Relaxed point defects in CaGa2Rh3 (P6/mmm)

Each is one defect in a periodic cell, named by the atoms that it adds and removes. Nearby atoms may have rearranged, and its site needn't be the most stable one. Unless it was free, the lattice is the bulk crystal's, which may come from another functional.

One Ca vacancy (Ca8Ga18Rh27), relaxed in PBEsol:
53
Lattice="-8.3018 -4.793 0 8.3018 -4.793 0 0 0 11.4095" pbc="T T T"
Rh 0 -4.794 1.849
Rh -4.151 -2.397 1.849
Rh 4.151 -2.397 1.849
Rh -1.478 -7.027 1.913
Rh 1.478 -7.027 1.913
Rh -5.346 -4.794 1.913
Rh 5.346 -4.794 1.913
Rh -1.478 -2.56 1.913
Rh 1.478 -2.56 1.913
Ca 0 0 2.869
Ga 0 -6.422 3.794
Ga -5.561 -3.211 3.794
Ga 0 -3.165 3.794
Ga 5.561 -3.211 3.794
Ga -2.741 -1.583 3.794
Ga 2.741 -1.583 3.794
Ca -2.767 -4.794 3.857
Ca 2.767 -4.794 3.857
Rh -1.435 -7.102 5.695
Rh 1.435 -7.102 5.695
Rh -5.433 -4.794 5.695
Rh 0 -4.794 5.696
Rh 5.432 -4.794 5.695
Rh -1.435 -2.485 5.695
Rh 1.435 -2.485 5.695
Rh -4.151 -2.397 5.696
Rh 4.151 -2.397 5.696
Ca -2.767 -4.794 7.534
Ca 2.767 -4.794 7.534
Ga 0 -6.422 7.597
Ga -5.561 -3.211 7.597
Ga 0 -3.165 7.597
Ga 5.561 -3.211 7.597
Ga -2.741 -1.583 7.597
Ga 2.74 -1.583 7.597
Ca 0 0 8.526
Rh -1.478 -7.027 9.478
Rh 1.478 -7.027 9.478
Rh -5.347 -4.794 9.478
Rh 0 -4.794 9.542
Rh 5.346 -4.794 9.478
Rh -1.478 -2.56 9.478
Rh 1.478 -2.56 9.478
Rh -4.151 -2.397 9.542
Rh 4.151 -2.397 9.542
Ga 0 -6.568 11.4
Ca -2.767 -4.794 11.4
Ca 2.767 -4.794 11.4
Ga -5.688 -3.284 11.4
Ga 5.687 -3.284 11.4
Ga 0 -3.019 11.4
Ga -2.614 -1.51 11.4
Ga 2.614 -1.51 11.4
